Relaxed structures: Sr4Se2BrCl3

In Sr4Se2BrCl3, every Sr atom was replaced by Ca or Ba. Each began in the structure of Sr4Se2BrCl3, and the atoms and the lattice relaxed within its symmetry.

Sr4Se2BrCl3 (Cm), relaxed in r2SCAN+SOC:
{"group": "Cm", "cell": {"a": 19.429, "b": 4.522, "c": 7.835, "beta": 113.73}, "sites": [["Br", "2a", 0.1852, 0, 0.8535], ["Cl", "2a", 0.1742, 0.5, 0.3386], ["Cl", "2a", 0.3256, 0, 0.6539], ["Cl", "2a", 0.3269, 0.5, 0.1657], ["Se", "2a", 0.0003, 0.5, 0.4994], ["Se", "2a", 0.4976, 0.5, 0.9988], ["Sr", "2a", 0.0968, 0.5, 0.9344], ["Sr", "2a", 0.0999, 0, 0.4287], ["Sr", "2a", 0.3945, 0, 0.0616], ["Sr", "2a", 0.399, 0.5, 0.5654]]}

Ca4Se2BrCl3 (Cm), relaxed in PBEsol:
{"group": "Cm", "cell": {"a": 20.226, "b": 4.132, "c": 7.155, "beta": 110.69}, "sites": [["Br", "2a", 0.1721, 0, 0.8395], ["Ca", "2a", 0.0884, 0.5, 0.9246], ["Ca", "2a", 0.0896, 0, 0.4198], ["Ca", "2a", 0.4075, 0, 0.0748], ["Ca", "2a", 0.4084, 0.5, 0.5747], ["Cl", "2a", 0.1602, 0.5, 0.326], ["Cl", "2a", 0.3379, 0.5, 0.1724], ["Cl", "2a", 0.338, 0, 0.6705], ["Se", "2a", 0.4983, 0.5, 0.9984], ["Se", "2a", 0.4994, 0, 0.4994]]}

Ca4Se2BrCl3 (Cm), relaxed in r2SCAN+SOC:
{"group": "Cm", "cell": {"a": 20.242, "b": 4.178, "c": 7.235, "beta": 110.93}, "sites": [["Br", "2a", 0.1734, 0, 0.841], ["Ca", "2a", 0.0892, 0.5, 0.9257], ["Ca", "2a", 0.0906, 0, 0.4207], ["Ca", "2a", 0.4064, 0, 0.0736], ["Ca", "2a", 0.4075, 0.5, 0.5737], ["Cl", "2a", 0.162, 0.5, 0.3277], ["Cl", "2a", 0.3364, 0, 0.6684], ["Cl", "2a", 0.3366, 0.5, 0.1713], ["Se", "2a", 0.4983, 0.5, 0.9985], ["Se", "2a", 0.4995, 0, 0.4993]]}

Ba4Se2BrCl3 (Cm), relaxed in PBEsol:
{"group": "Cm", "cell": {"a": 18.23, "b": 4.901, "c": 8.496, "beta": 117.77}, "sites": [["Ba", "2a", 0.1077, 0.5, 0.9475], ["Ba", "2a", 0.1114, 0, 0.4383], ["Ba", "2a", 0.3871, 0.5, 0.5519], ["Ba", "2a", 0.3891, 0, 0.0579], ["Br", "2a", 0.1872, 0, 0.854], ["Cl", "2a", 0.1858, 0.5, 0.3518], ["Cl", "2a", 0.3161, 0.5, 0.1509], ["Cl", "2a", 0.3162, 0, 0.6483], ["Se", "2a", 0.0005, 0.5, 0.4997], ["Se", "2a", 0.4989, 0.5, 0.9997]]}

Ba4Se2BrCl3 (Cm), relaxed in r2SCAN+SOC:
{"group": "Cm", "cell": {"a": 18.601, "b": 4.965, "c": 8.606, "beta": 117.55}, "sites": [["Ba", "2a", 0.1073, 0.5, 0.9468], ["Ba", "2a", 0.1111, 0, 0.4382], ["Ba", "2a", 0.3872, 0.5, 0.5521], ["Ba", "2a", 0.3891, 0, 0.0578], ["Br", "2a", 0.1876, 0, 0.8547], ["Cl", "2a", 0.1856, 0.5, 0.3514], ["Cl", "2a", 0.3162, 0, 0.6479], ["Cl", "2a", 0.3167, 0.5, 0.1518], ["Se", "2a", 0.0003, 0.5, 0.4995], ["Se", "2a", 0.4989, 0.5, 0.9998]]}

Ba4Se2BrCl3 (Cm), held on the lattice of Sr4Se2BrCl3, relaxed in r2SCAN:
{"group": "Cm", "cell": {"a": 19.445, "b": 4.521, "c": 7.834, "beta": 113.7}, "sites": [["Ba", "2a", 0.1025, 0.5, 0.9402], ["Ba", "2a", 0.1085, 0, 0.437], ["Ba", "2a", 0.3892, 0, 0.0561], ["Ba", "2a", 0.3919, 0.5, 0.5588], ["Br", "2a", 0.1954, 0, 0.8658], ["Cl", "2a", 0.1896, 0.5, 0.352], ["Cl", "2a", 0.3109, 0, 0.6391], ["Cl", "2a", 0.3139, 0.5, 0.1527], ["Se", "2a", 0.0005, 0.5, 0.4982], ["Se", "2a", 0.4976, 0.5, 0.0002]]}

Ba4Se2BrCl3 (Cm), held on the lattice of Sr4Se2BrCl3, relaxed in PBEsol:
{"group": "Cm", "cell": {"a": 19.042, "b": 4.479, "c": 7.763, "beta": 113.98}, "sites": [["Ba", "2a", 0.1032, 0.5, 0.9412], ["Ba", "2a", 0.1093, 0, 0.4375], ["Ba", "2a", 0.3889, 0, 0.056], ["Ba", "2a", 0.3908, 0.5, 0.5576], ["Br", "2a", 0.1959, 0, 0.8659], ["Cl", "2a", 0.1906, 0.5, 0.3533], ["Cl", "2a", 0.3101, 0, 0.6393], ["Cl", "2a", 0.313, 0.5, 0.1509], ["Se", "2a", 0.0006, 0.5, 0.4985], ["Se", "2a", 0.4976, 0.5, 0.9999]]}

Ba4Se2BrCl3 (Cm), held on the lattice of Sr4Se2BrCl3, relaxed in r2SCAN+SOC:
{"group": "Cm", "cell": {"a": 19.45, "b": 4.52, "c": 7.833, "beta": 113.69}, "sites": [["Ba", "2a", 0.1024, 0.5, 0.9401], ["Ba", "2a", 0.1085, 0, 0.437], ["Ba", "2a", 0.3892, 0, 0.0561], ["Ba", "2a", 0.3919, 0.5, 0.5589], ["Br", "2a", 0.1954, 0, 0.8658], ["Cl", "2a", 0.1896, 0.5, 0.3519], ["Cl", "2a", 0.3109, 0, 0.6391], ["Cl", "2a", 0.3139, 0.5, 0.1527], ["Se", "2a", 0.0005, 0.5, 0.4982], ["Se", "2a", 0.4976, 0.5, 0.0002]]}
